Relaxed structures: P-421c Pd4Se(001) on Cmcm HfGe2(010)

1 cell of Pd4Se(001) on 2 of HfGe2(010), with [100] along [101]; the film is strained by +1.7% and +0.5% in the plane and −1.3% along its normal. The learned potential PET-MAD placed the film on the substrate, for up to three pairs of terminations. DFT then relaxed up to 6 Å on each side of the interface, with the rest of the substrate held and the rest of the film rigid, and the same atoms of each slab alone.

The interface (16 Ge, 8 Hf, 20 Pd and 5 Se atoms), relaxed in r2SCAN+rVV10:
49
Lattice="3.7328 3.7797 0 -3.7328 3.7797 0 0 0 40.96" pbc="T T F"
Ge 0.933 1.896 6.771
Ge -0.93 3.79 6.791
Ge 2.803 3.79 6.791
Ge 0.933 5.676 6.771
Hf -0.933 1.889 9.079
Hf -0.933 5.669 9.079
Ge -2.8 3.778 9.44
Ge 0.933 3.778 9.44
Ge -0.933 3.78 11.334
Ge 2.8 3.78 11.334
Hf 0.933 1.89 12.03
Hf 0.933 5.67 12.03
Ge -0.933 1.89 14.188
Ge -2.8 3.78 14.179
Ge 0.933 3.78 14.179
Ge -0.933 5.67 14.188
Hf -0.937 3.66 16.336
Hf 2.795 3.911 16.335
Ge 1.115 1.906 17.195
Ge 0.745 5.65 17.171
Ge -0.945 1.884 18.668
Hf -2.821 3.753 19.259
Hf 0.853 3.843 19.405
Ge -1.021 5.807 20.003
Pd -0.778 1.074 21.086
Pd -1.101 3.744 21.337
Pd 0.435 5.944 22.027
Pd 1.408 2.862 22.089
Se -2.901 4.403 23.122
Pd 2.297 4.943 23.902
Pd -0.592 3.868 23.984
Pd 1.387 2.144 24.982
Pd 0.332 6.678 24.991
Se 0.872 4.414 25.887
Pd -0.621 1.178 26.72
Pd -1.388 3.878 26.718
Pd 1.388 2.908 27.785
Pd 0.338 5.921 27.784
Se -2.87 4.415 28.657
Pd -0.62 3.878 29.523
Pd 2.345 4.95 29.528
Pd 1.373 2.112 30.549
Pd 0.357 6.721 30.551
Se 0.86 4.416 31.436
Pd -0.686 1.141 32.415
Pd -1.318 3.913 32.42
Pd 1.405 2.801 33.229
Pd 0.331 6.033 33.235
Se -2.872 4.418 34.247

The strained slab of P-421c Pd4Se(001) alone (20 Pd and 5 Se atoms), relaxed in r2SCAN+rVV10:
25
Lattice="3.7328 3.7797 0 -3.7328 3.7797 0 0 0 25.92" pbc="T T F"
Pd -0.776 1.178 6.49
Pd -1.149 3.883 6.489
Pd 1.374 2.918 7.348
Pd 0.435 5.921 7.348
Se -2.829 4.419 8.119
Pd -0.549 3.889 9.128
Pd 2.355 4.947 9.129
Pd 1.414 2.114 10.146
Pd 0.392 6.722 10.146
Se 0.904 4.417 11.04
Pd -0.58 1.18 11.881
Pd -1.347 3.879 11.88
Pd 1.429 2.91 12.946
Pd 0.379 5.923 12.945
Se -2.829 4.416 13.818
Pd -0.578 3.88 14.684
Pd 2.386 4.951 14.689
Pd 1.414 2.114 15.71
Pd 0.398 6.722 15.712
Se 0.901 4.417 16.597
Pd -0.644 1.142 17.577
Pd -1.277 3.914 17.581
Pd 1.446 2.802 18.391
Pd 0.372 6.034 18.396
Se -2.831 4.419 19.409

The interface (16 Ge, 8 Hf, 20 Pd and 5 Se atoms), relaxed in r2SCAN+rVV10:
49
Lattice="3.7328 3.7797 0 -3.7328 3.7797 0 0 0 40.32" pbc="T T F"
Ge 0.933 1.887 6.584
Ge 0.933 5.667 6.584
Hf -0.936 3.778 6.744
Hf 2.797 3.778 6.744
Ge -0.935 1.887 8.714
Ge -0.935 5.667 8.714
Hf -2.799 3.775 9.438
Hf 0.933 3.775 9.438
Ge 0.933 1.89 11.568
Ge -0.933 3.78 11.576
Ge 2.8 3.78 11.576
Ge 0.933 5.67 11.568
Hf -0.933 1.89 13.725
Hf -0.933 5.67 13.725
Ge -2.8 3.78 14.421
Ge 0.933 3.78 14.421
Ge -0.947 3.769 16.215
Ge 2.812 3.794 16.215
Hf 0.971 1.924 16.876
Hf 0.894 5.639 16.875
Ge -0.935 1.894 18.842
Ge -2.803 3.781 18.863
Ge 0.93 3.784 19.271
Ge -0.938 5.673 19.318
Pd -1.167 3.444 20.692
Pd 3.025 4.123 20.692
Pd 1.307 2.183 21.589
Pd 0.55 5.386 21.589
Se -2.805 3.784 22.741
Pd -0.499 3.287 23.446
Pd 2.354 4.285 23.446
Pd 1.457 1.522 24.569
Pd 0.396 6.049 24.571
Se 0.928 3.785 25.428
Pd -1.323 3.247 26.274
Pd 3.177 4.327 26.275
Pd 1.453 2.278 27.34
Pd 0.403 5.291 27.34
Se -2.805 3.784 28.212
Pd -0.555 3.248 29.078
Pd 2.409 4.319 29.083
Pd 1.438 1.481 30.104
Pd 0.422 6.09 30.106
Se 0.924 3.785 30.991
Pd -1.253 3.282 31.975
Pd 3.112 4.29 31.971
Pd 1.47 2.17 32.785
Pd 0.396 5.402 32.79
Se -2.807 3.787 33.803

The interface (16 Ge, 8 Hf, 20 Pd and 5 Se atoms), relaxed in r2SCAN+rVV10:
49
Lattice="3.7328 3.7797 0 -3.7328 3.7797 0 0 0 40.32" pbc="T T F"
Ge 0.933 1.896 6.749
Ge 0.933 5.676 6.749
Ge -0.93 3.79 6.769
Ge 2.803 3.79 6.769
Hf -0.933 1.889 9.057
Hf -0.933 5.669 9.057
Ge -2.8 3.778 9.418
Ge 0.933 3.778 9.418
Ge -0.933 3.78 11.312
Ge 2.8 3.78 11.312
Hf 0.933 1.89 12.008
Hf 0.933 5.67 12.008
Ge -0.933 1.89 14.165
Ge -2.8 3.78 14.157
Ge 0.933 3.78 14.157
Ge -0.933 5.67 14.165
Hf -0.927 3.781 16.322
Hf 2.804 3.778 16.333
Ge 0.939 1.888 17.023
Ge 0.942 5.671 17.028
Ge -0.946 5.734 18.742
Ge -0.892 1.815 18.752
Hf -2.669 3.711 19.545
Hf 0.839 3.837 19.53
Pd -0.599 1.356 21.108
Pd -1.198 6.193 21.101
Se -0.862 3.776 21.721
Pd -3.007 3.275 22.748
Pd 1.267 4.261 22.792
Pd -0.379 2.215 23.783
Pd -1.342 5.307 23.783
Se 2.875 3.76 24.664
Pd -2.335 3.235 25.53
Pd 0.618 4.28 25.544
Pd -0.33 1.484 26.592
Pd -1.389 6.029 26.594
Se -0.859 3.755 27.466
Pd -3.11 3.219 28.329
Pd 1.39 4.3 28.331
Pd -0.334 2.227 29.355
Pd -1.378 5.287 29.353
Se 2.876 3.758 30.304
Pd -2.319 3.278 31.083
Pd 0.605 4.238 31.09
Pd -0.318 1.631 32.163
Pd -1.397 5.882 32.157
Se -0.856 3.759 33.249
Pd 0.536 6.967 33.647
Pd 1.49 4.309 33.655

The strained slab of P-421c Pd4Se(001) alone (20 Pd and 5 Se atoms), relaxed in r2SCAN+rVV10:
25
Lattice="3.7328 3.7797 0 -3.7328 3.7797 0 0 0 25.6" pbc="T T F"
Pd -0.275 1.395 6.609
Pd -1.403 6.099 6.617
Se -0.834 3.747 6.969
Pd -2.954 3.19 8.079
Pd 1.283 4.311 8.079
Pd -0.339 2.278 9.168
Pd -1.327 5.216 9.173
Se 2.899 3.747 9.944
Pd -2.342 3.21 10.892
Pd 0.676 4.28 10.893
Pd -0.302 1.473 11.923
Pd -1.362 6.018 11.925
Se -0.832 3.744 12.797
Pd -3.083 3.208 13.66
Pd 1.417 4.288 13.662
Pd -0.307 2.216 14.686
Pd -1.35 5.275 14.684
Se 2.903 3.746 15.635
Pd -2.291 3.266 16.414
Pd 0.632 4.227 16.421
Pd -0.29 1.62 17.494
Pd -1.37 5.871 17.488
Se -0.829 3.747 18.58
Pd 1.518 4.298 18.986
Pd 0.563 6.956 18.978
